Relaxed surfaces of ScMg2 (P-3m1)

Miller indices refer to the conventional cell with roughly a = 3.2 Å, c = 15.5 Å. A slab's termination, or an adsorbate's site, needn't be the most stable one. Unless it was free, the lattice is the bulk crystal's, which may come from another functional.

A (0001) slab (4 Mg and 2 Sc atoms, net moment 1.2 μB), relaxed in r2SCAN:
6
Lattice="3.2363 0 0 -1.6182 2.8027 0 0 0 27.9655" pbc="T T F"
Mg 1.618 0.934 7.406
Mg 0 1.868 10.021
Sc 1.618 0.934 12.682
Sc 0 1.868 15.283
Mg 1.618 0.934 17.945
Mg 0 1.868 20.56

A (10-13) slab (20 Mg and 10 Sc atoms, net moment 5.2 μB), relaxed in r2SCAN:
30
Lattice="3.2363 0 0 1.6182 17.7535 0 0 0 25.2021" pbc="T T F"
Sc 1.618 13.092 7.528
Mg 1.618 1.29 7.551
Mg 3.236 7.089 7.637
Sc 3.236 15.799 7.855
Mg 3.236 3.946 7.98
Mg 1.618 9.792 8.016
Sc 3.236 11.771 9.935
Mg 1.618 17.69 9.915
Mg 1.618 5.776 9.99
Sc 1.618 14.481 10.285
Mg 1.618 2.628 10.414
Mg 3.236 8.487 10.445
Mg 3.236 16.385 12.335
Mg 3.236 4.488 12.388
Sc 1.618 10.429 12.401
Mg 3.236 1.319 12.814
Sc 3.236 13.131 12.801
Mg 1.618 7.175 12.867
Mg 1.618 3.178 14.788
Mg 1.618 15.074 14.758
Sc 3.236 9.08 14.917
Mg 1.618 0.031 15.212
Mg 3.236 5.871 15.287
Sc 1.618 11.79 15.267
Mg 3.236 1.861 17.222
Mg 3.236 13.769 17.186
Sc 1.618 7.761 17.347
Mg 1.618 16.471 17.565
Mg 1.618 4.516 17.651
Sc 3.236 10.468 17.674
